Relaxed structures: C2/c Bi2Ti4O11(100) on Immm RbO(011)

2 cells of Bi2Ti4O11(100) on 6 of RbO(011), with [010] along [3-11]; the film is strained by +2.9% and −2.1% in the plane and −0.1% along its normal. The learned potential PET-MAD placed the film on the substrate, for up to three pairs of terminations. DFT then relaxed up to 6 Å on each side of the interface, with the rest of the substrate held and the rest of the film rigid, and the same atoms of each slab alone.

The interface (24 Bi, 180 O, 48 Rb and 48 Ti atoms), relaxed in r2SCAN+rVV10:
300
Lattice="-6.21 4.6033 0 -6.21 -13.8101 0 0 0 56" pbc="T T F"
Rb -6.223 -12.182 7.469
Rb -8.293 -7.579 7.469
Rb -4.153 -7.579 7.469
Rb -6.223 -2.975 7.469
Rb -2.083 -2.975 7.469
Rb -4.153 1.628 7.469
O -10.366 -9.355 8.025
O -6.226 -9.355 8.025
O -8.296 -4.752 8.025
O -4.156 -4.752 8.025
O -6.226 -0.148 8.025
O -2.086 -0.148 8.025
O -10.367 -8.367 9.173
O -6.228 -8.367 9.173
O -8.297 -3.763 9.173
O -4.157 -3.763 9.173
O -6.228 0.84 9.173
O -2.087 0.84 9.173
Rb -8.292 -10.162 9.715
Rb -10.362 -5.559 9.715
Rb -6.222 -5.559 9.715
Rb -8.292 -0.956 9.715
Rb -4.152 -0.956 9.715
Rb -6.222 3.648 9.715
Rb -10.35 -8.301 12.037
Rb -6.21 -8.301 12.037
Rb -8.28 -3.698 12.037
Rb -4.14 -3.698 12.037
Rb -6.21 0.906 12.037
Rb -2.07 0.906 12.037
O -8.28 -10.106 12.573
O -10.35 -5.503 12.573
O -6.21 -5.503 12.573
O -8.28 -0.9 12.573
O -4.14 -0.9 12.573
O -6.21 3.704 12.573
O -6.21 -13.73 13.729
O -8.28 -9.127 13.729
O -4.14 -9.127 13.729
O -6.21 -4.524 13.729
O -2.07 -4.524 13.729
O -4.14 0.08 13.729
Rb -6.21 -10.932 14.265
Rb -8.28 -6.329 14.265
Rb -4.14 -6.329 14.265
Rb -6.21 -1.726 14.265
Rb -2.07 -1.726 14.265
Rb -4.14 2.878 14.265
Rb -6.21 -13.661 16.577
Rb -8.28 -9.058 16.577
Rb -4.14 -9.058 16.577
Rb -6.21 -4.454 16.577
Rb -2.07 -4.454 16.577
Rb -4.14 0.149 16.577
O -6.21 -10.863 17.114
O -8.28 -6.26 17.114
O -4.14 -6.26 17.114
O -6.21 -1.656 17.114
O -2.07 -1.656 17.114
O -4.14 2.947 17.114
O -10.35 -9.884 18.27
O -6.21 -9.884 18.27
O -8.28 -5.28 18.27
O -4.14 -5.28 18.27
O -6.21 -0.677 18.27
O -2.07 -0.677 18.27
Rb -8.275 -11.668 18.813
Rb -10.37 -7.106 18.828
Rb -6.276 -7.081 18.814
Rb -8.258 -2.466 18.83
Rb -4.101 -2.474 18.759
Rb -6.198 2.122 18.801
Rb -1.662 -0.447 20.968
Rb -10.099 -9.91 21.131
Rb -4.392 -5.276 21.093
Rb -6.149 -0.486 21.112
Rb -6.186 -9.766 21.23
O -3.792 -2.097 21.342
Rb -8.603 -5.118 21.351
O -10.446 -7.195 21.626
O -5.962 2.154 21.708
O -8.089 -11.637 21.892
O -8.367 -2.361 21.895
O -6.471 -6.969 22.038
O -3.793 -1.031 22.372
O -8.474 -1.065 22.637
O -5.912 3.241 22.712
O -10.549 -6.335 22.831
O -6.471 -5.783 22.928
O -8.077 -10.625 22.993
Rb -5.269 -2.891 23.332
Rb -6.287 -12.74 23.57
Rb -1.818 -2.812 23.557
Rb -8.558 -7.98 23.676
Rb -4.045 1.319 23.656
Bi -2.966 -6.564 24.456
Rb -5.341 -9.739 24.826
O -3.705 -4.599 24.869
O -7.149 -2.15 24.932
Bi -6.723 -5.312 25.108
O -6.16 -7.307 25.623
O -8.904 -5.415 25.61
O -3.468 -1.633 25.927
O -6.536 0.676 25.94
Bi -3.504 -3.798 26.808
Bi -6.613 -1.438 26.796
O -5.631 -3.836 26.864
O -8.764 -1.425 26.919
O -0.959 -1.35 27.18
O -4.054 0.968 27.167
Ti -2.869 -0.581 27.256
Ti -5.971 1.734 27.286
O -4.176 -8.307 27.352
Ti -9.022 -5.102 27.402
Ti -5.881 -7.399 27.458
O -7.25 -5.969 27.526
O -1.681 0.903 28.077
O -4.805 3.191 28.13
O -4.875 -6.028 28.337
O -7.977 -3.691 28.255
O -6.791 -8.555 28.466
O -9.923 -6.235 28.462
Ti -3.185 -6.995 28.611
Ti -6.31 -4.671 28.649
Ti -0.148 -0.176 28.622
Ti -3.242 2.115 28.615
O -3.529 -1.46 28.662
O -6.649 0.803 28.654
O -8.338 -10.488 29.441
O -11.452 -8.181 29.444
O -5.187 -3.453 29.492
O -8.319 -1.183 29.521
Ti -7.308 -9.143 30.129
Ti -10.411 -6.832 30.121
O -0.75 -0.918 30.098
O -3.826 1.36 30.092
O -3.805 -7.742 30.169
O -6.923 -5.358 30.223
Ti -4.143 -2.202 30.248
Ti -7.26 0.082 30.256
O -5.61 -10.117 30.498
O -8.704 -7.809 30.48
O -2.495 -3.217 30.562
O -5.604 -0.915 30.567
O -6.283 -7.815 31.355
O -9.398 -5.533 31.367
Ti -4.511 -8.824 31.531
Ti -7.616 -6.522 31.531
Ti -1.484 -1.857 31.53
O -3.156 -0.889 31.471
Ti -4.59 0.445 31.53
O -6.259 1.415 31.455
Bi -7.606 -12.105 31.99
Bi -10.711 -9.803 31.99
Bi -3.968 -5.504 31.958
Bi -7.074 -3.203 31.958
O -8.022 -9.958 32.076
O -11.127 -7.657 32.076
O -4.862 -3.075 32.071
O -7.967 -0.773 32.071
O -3.615 -7.527 32.758
O -6.72 -5.225 32.758
O -0.413 -0.686 32.753
O -3.518 1.615 32.753
O -5.062 -9.509 33.315
O -8.167 -7.208 33.315
O -2.057 -2.541 33.323
O -5.162 -0.239 33.323
O -6.923 -11.658 34.001
O -10.028 -9.357 34.001
O -3.763 -4.774 33.994
O -6.868 -2.472 33.994
Bi -7.822 -9.23 34.117
Bi -10.927 -6.928 34.117
Bi -4.189 -2.627 34.082
Bi -7.294 -0.326 34.082
Ti -4.177 -8.21 34.542
Ti -7.282 -5.908 34.542
Ti -1.009 -1.353 34.544
Ti -4.114 0.948 34.544
O -2.396 -0.023 34.644
O -5.501 2.279 34.644
O -5.523 -6.915 34.661
O -8.628 -4.613 34.661
O -9.272 -11.515 35.528
O -12.377 -9.213 35.528
O -6.188 -4.604 35.536
O -9.293 -2.302 35.536
Ti -7.633 -12.512 35.884
Ti -10.738 -10.211 35.884
O -4.892 -9.294 35.899
O -7.997 -6.992 35.899
Ti -4.526 -5.613 35.88
Ti -7.631 -3.311 35.88
O -1.778 -2.363 35.91
O -4.884 -0.061 35.91
O -6.472 -11.314 36.68
O -9.577 -9.012 36.68
O -3.506 -4.274 36.672
O -6.612 -1.973 36.672
O -1.992 0.588 37.447
O -5.097 2.89 37.447
Ti -5.469 -9.968 37.474
Ti -8.574 -7.666 37.474
O -5.093 -6.291 37.453
O -8.198 -3.99 37.453
Ti -2.364 -3.064 37.471
Ti -5.469 -0.763 37.471
O -6.899 -8.677 37.815
O -10.005 -6.375 37.815
O -3.817 -1.764 37.827
O -6.922 0.537 37.827
O -4.46 -8.668 38.696
O -7.566 -6.367 38.696
O -1.376 -1.749 38.714
O -4.481 0.553 38.714
Ti -5.818 -7.37 38.812
Ti -8.923 -5.068 38.812
Ti -2.792 -0.403 38.81
Ti -5.897 1.899 38.81
Bi -5.276 -4.05 39.238
Bi -8.38 -1.749 39.238
Bi -8.913 -10.651 39.271
Bi -12.018 -8.349 39.271
O -6.224 -10.806 39.357
O -9.329 -8.504 39.357
O -3.064 -3.923 39.351
O -6.169 -1.621 39.351
O -4.922 -6.072 40.039
O -8.027 -3.771 40.039
O -1.72 0.768 40.033
O -4.825 3.069 40.033
O -6.369 -8.055 40.595
O -9.474 -5.754 40.595
O -3.364 -1.087 40.603
O -6.469 1.215 40.603
O -8.23 -10.204 41.281
O -11.335 -7.903 41.281
O -5.07 -3.32 41.275
O -8.175 -1.018 41.275
Bi -6.024 -10.078 41.398
Bi -9.129 -7.776 41.398
Bi -2.391 -3.475 41.362
Bi -5.496 -1.173 41.362
Ti -5.484 -6.756 41.822
Ti -8.589 -4.454 41.822
Ti -2.316 0.101 41.824
Ti -5.421 2.403 41.824
O -3.725 -7.762 41.941
O -6.83 -5.46 41.941
O -0.598 -0.87 41.924
O -3.703 1.431 41.924
O -7.476 -12.365 42.781
O -10.582 -10.063 42.781
O -4.438 -5.528 42.935
O -7.543 -3.227 42.935
Ti -8.952 -11.062 43.109
Ti -12.057 -8.76 43.109
O -6.277 -7.899 43.113
O -9.382 -5.598 43.113
O -3.031 -0.893 43.228
O -6.136 1.409 43.228
Ti -5.843 -4.197 43.347
Ti -8.948 -1.896 43.347
O -7.875 -9.895 43.95
O -10.98 -7.593 43.95
O -4.722 -2.867 43.963
O -7.827 -0.566 43.963
O -0.249 -0.375 44.64
O -3.354 1.926 44.64
Ti -6.867 -8.524 44.682
Ti -9.972 -6.222 44.682
Ti -3.613 -1.635 44.72
Ti -6.718 0.667 44.72
O -5.197 -9.543 44.994
O -8.302 -7.242 44.994
O -3.253 -7.074 44.954
O -6.358 -4.772 44.954
O -2.007 -2.703 45.223
O -5.112 -0.401 45.223
O -5.896 -7.266 45.849
O -9.002 -4.964 45.849
Ti -4.26 -8.232 45.991
Ti -7.365 -5.93 45.991
Ti -0.904 -1.2 46.057
O -2.708 -0.431 46.136
Ti -4.009 1.102 46.057
O -5.813 1.87 46.136
O -7.566 -9.359 46.569
O -10.671 -7.057 46.569
Bi -7.165 -11.549 46.733
Bi -10.27 -9.248 46.733
O -3.111 2.083 47.326
O -6.216 4.385 47.326
O -4.463 -8.645 47.753
O -7.569 -6.343 47.753
Bi -7.288 -8.4 48.438
Bi -10.393 -6.098 48.438
O -6.323 -10.866 48.538
O -9.428 -8.564 48.538

The strained slab of C2/c Bi2Ti4O11(100) alone (24 Bi, 132 O and 48 Ti atoms), relaxed in r2SCAN+rVV10:
204
Lattice="-6.21 4.6033 0 -6.21 -13.8101 0 0 0 38.4" pbc="T T F"
Bi -6.296 -4.798 7.432
O -7.112 -2.286 7.36
O -3.793 -4.865 7.48
Bi -9.278 -2.364 7.638
O -5.887 -6.84 8.131
O -8.4 -4.832 8.154
O -6.647 0.702 8.524
O -3.608 -1.672 8.579
Bi -6.376 -1.396 9.113
Bi -3.423 -3.787 9.246
O -5.649 -3.906 9.252
O -8.568 -1.501 9.457
O -4.026 -8.161 9.75
O -1.006 -1.336 9.767
Ti -2.885 -0.543 9.824
O -4.107 0.953 9.769
Ti -6.001 1.77 9.831
Ti -5.812 -7.298 9.882
Ti -8.858 -5.028 9.911
O -7.267 -6.043 10.235
O -1.719 0.919 10.684
O -4.832 3.209 10.679
O -4.803 -5.982 10.828
O -6.649 -8.555 10.938
O -9.942 -6.113 10.933
O -7.937 -3.72 10.926
Ti -3.143 -6.988 11.204
Ti -6.273 -4.716 11.244
Ti -0.155 -0.14 11.173
O -6.645 0.845 11.226
Ti -3.259 2.155 11.171
O -3.473 -1.377 11.275
O -8.353 -10.416 11.934
O -11.432 -8.135 11.937
O -5.13 -3.392 11.888
O -8.342 -1.129 12.059
Ti -7.243 -9.089 12.55
Ti -10.37 -6.772 12.55
O -3.816 -7.71 12.705
O -0.716 -0.886 12.672
O -3.832 1.421 12.672
O -6.762 -5.31 12.845
Ti -4.134 -2.193 12.782
Ti -7.243 0.107 12.795
O -8.646 -7.729 12.928
O -5.579 -10.085 13.022
O -2.492 -3.2 13.116
O -5.6 -0.907 13.112
O -6.272 -7.798 13.889
O -9.356 -5.484 13.875
O -3.15 -0.872 14.019
O -6.263 1.417 14.007
Ti -4.504 -8.816 14.078
Ti -7.609 -6.515 14.078
Ti -1.478 -1.85 14.077
Ti -4.583 0.452 14.077
Bi -7.6 -12.098 14.537
Bi -10.705 -9.796 14.537
Bi -3.962 -5.497 14.505
Bi -7.067 -3.195 14.505
O -8.015 -9.951 14.623
O -11.12 -7.649 14.623
O -4.856 -3.068 14.617
O -7.961 -0.766 14.617
O -3.608 -7.519 15.305
O -6.713 -5.218 15.305
O -0.406 -0.679 15.3
O -3.511 1.623 15.3
O -5.055 -9.502 15.861
O -8.161 -7.2 15.861
O -2.051 -2.533 15.869
O -5.156 -0.232 15.869
O -6.917 -11.651 16.547
O -10.022 -9.349 16.547
O -3.756 -4.766 16.541
O -6.862 -2.465 16.541
Bi -4.183 -2.62 16.628
Bi -7.288 -0.318 16.628
Bi -7.815 -9.223 16.664
Bi -10.92 -6.921 16.664
Ti -4.17 -8.203 17.088
Ti -7.275 -5.901 17.088
Ti -1.003 -1.346 17.09
Ti -4.108 0.956 17.09
O -5.516 -6.907 17.207
O -8.621 -4.605 17.207
O -2.389 -0.015 17.19
O -5.494 2.286 17.19
O -9.266 -11.508 18.075
O -12.371 -9.206 18.075
O -6.182 -4.596 18.083
O -9.287 -2.294 18.083
Ti -7.627 -12.505 18.43
Ti -10.732 -10.203 18.43
O -4.886 -9.287 18.446
O -7.99 -6.985 18.446
Ti -4.52 -5.606 18.427
Ti -7.625 -3.304 18.427
O -1.772 -2.356 18.456
O -4.877 -0.054 18.456
O -6.465 -11.306 19.226
O -9.57 -9.005 19.226
O -3.5 -4.267 19.219
O -6.605 -1.965 19.219
Ti -5.463 -9.96 20.02
Ti -8.568 -7.659 20.02
O -5.086 -6.284 19.999
O -8.191 -3.982 19.999
Ti -2.357 -3.057 20.017
Ti -5.462 -0.755 20.017
O -1.986 0.596 19.993
O -5.091 2.897 19.993
O -6.893 -8.67 20.362
O -9.998 -6.368 20.362
O -3.811 -1.757 20.374
O -6.916 0.545 20.374
O -4.454 -8.661 21.242
O -7.559 -6.359 21.242
O -1.369 -1.741 21.261
O -4.474 0.56 21.261
Ti -5.812 -7.362 21.358
Ti -8.917 -5.061 21.358
Ti -2.785 -0.396 21.357
Ti -5.89 1.906 21.357
Bi -8.907 -10.644 21.817
Bi -12.012 -8.342 21.817
Bi -5.269 -4.043 21.785
Bi -8.374 -1.741 21.785
O -6.217 -10.798 21.903
O -9.322 -8.497 21.903
O -3.058 -3.915 21.898
O -6.163 -1.614 21.898
O -4.915 -6.065 22.585
O -8.02 -3.763 22.585
O -1.714 0.775 22.58
O -4.819 3.077 22.58
O -6.362 -8.048 23.142
O -9.468 -5.746 23.142
O -3.358 -1.079 23.15
O -6.463 1.222 23.15
O -8.224 -10.197 23.827
O -11.329 -7.895 23.827
O -5.064 -3.312 23.821
O -8.169 -1.011 23.821
Bi -6.017 -10.07 23.944
Bi -9.122 -7.769 23.944
Bi -2.385 -3.468 23.909
Bi -5.49 -1.166 23.909
Ti -5.478 -6.749 24.369
Ti -8.582 -4.447 24.369
Ti -2.31 0.108 24.371
Ti -5.415 2.41 24.371
O -3.718 -7.755 24.488
O -6.823 -5.453 24.488
O -0.592 -0.863 24.471
O -3.696 1.439 24.471
O -7.47 -12.358 25.328
O -10.575 -10.056 25.328
O -4.431 -5.521 25.482
O -7.536 -3.219 25.482
Ti -8.945 -11.055 25.655
Ti -12.05 -8.753 25.655
O -6.271 -7.892 25.66
O -9.376 -5.59 25.66
O -3.024 -0.886 25.775
O -6.13 1.416 25.775
Ti -5.837 -4.19 25.894
Ti -8.942 -1.888 25.894
O -7.869 -9.887 26.497
O -10.974 -7.586 26.497
O -4.716 -2.86 26.51
O -7.821 -0.558 26.51
Ti -6.861 -8.517 27.229
Ti -9.966 -6.215 27.229
O -0.242 -0.368 27.187
O -3.347 1.934 27.187
Ti -3.606 -1.628 27.266
Ti -6.711 0.674 27.266
O -5.19 -9.536 27.541
O -8.295 -7.234 27.541
O -3.246 -7.066 27.501
O -6.351 -4.765 27.501
O -2.001 -2.695 27.77
O -5.106 -0.394 27.77
O -5.89 -7.258 28.395
O -8.995 -4.956 28.395
Ti -4.254 -8.224 28.538
Ti -7.359 -5.923 28.538
Ti -0.898 -1.192 28.604
Ti -4.003 1.11 28.604
O -2.702 -0.424 28.683
O -5.807 1.878 28.683
O -7.56 -9.351 29.115
O -10.665 -7.05 29.115
Bi -7.159 -11.542 29.279
Bi -10.264 -9.24 29.279
O -3.105 2.091 29.872
O -6.21 4.392 29.872
O -4.457 -8.637 30.3
O -7.562 -6.336 30.3
Bi -7.282 -8.392 30.985
Bi -10.386 -6.091 30.985
O -6.317 -10.858 31.084
O -9.422 -8.557 31.084
